Relaxed structures: CsRbCl2

Films of CsRbCl2 with (10-10) faces were cut to different thicknesses. Each has the bulk's composition, and bare surfaces. The in-plane lattice was held at the bulk's, and all atoms relaxed.

The (10-10) surface of CsRbCl2 (P-3m1), 4.0 Å film, relaxed in PBEsol (GPAW):
4
Lattice="4.612 0 0 0 8.1687 0 0 0 15.6694" pbc="T T F"
Cl 0 6.014 7.045
Cs 2.306 0 7.835
Rb 2.306 4.084 7.835
Cl 0 2.154 8.625

The (10-10) surface of CsRbCl2 (P-3m1), 8.0 Å film, relaxed in PBEsol (GPAW):
8
Lattice="4.612 0 0 0 8.1687 0 0 0 19.6736" pbc="T T F"
Cl 0 5.899 6.863
Cs 2.306 8.044 7.773
Rb 2.306 4.118 8.013
Cl 0 2.066 9.031
Cl 2.306 6.102 10.642
Rb 0 4.05 11.661
Cs 0 0.125 11.901
Cl 2.306 2.269 12.81

The (10-10) surface of CsRbCl2 (P-3m1), 12.0 Å film, relaxed in PBEsol (GPAW):
12
Lattice="4.612 0 0 0 8.1687 0 0 0 23.6778" pbc="T T F"
Cl 0 5.898 6.838
Cs 2.306 8.031 7.763
Rb 2.306 4.092 7.987
Cl 0 2.067 9.092
Cl 2.306 6.013 10.576
Cs 0 0 11.839
Rb 0 4.084 11.839
Cl 2.306 2.156 13.102
Cl 0 6.102 14.586
Rb 2.306 4.077 15.69
Cs 2.306 0.138 15.915
Cl 0 2.271 16.84

The (10-10) surface of CsRbCl2 (P-3m1), 16.0 Å film, relaxed in PBEsol (GPAW):
16
Lattice="4.612 0 0 0 8.1687 0 0 0 27.6819" pbc="T T F"
Cl 0 5.884 6.826
Cs 2.306 8.019 7.747
Rb 2.306 4.084 7.986
Cl 0 2.054 9.088
Cl 2.306 6.017 10.564
Cs 0 0 11.832
Rb 0 4.07 11.841
Cl 2.306 2.16 13.17
Cl 0 6.008 14.512
Rb 2.306 4.099 15.841
Cs 2.306 0 15.85
Cl 0 2.152 17.118
Cl 2.306 6.114 18.594
Rb 0 4.085 19.696
Cs 0 0.149 19.935
Cl 2.306 2.285 20.856
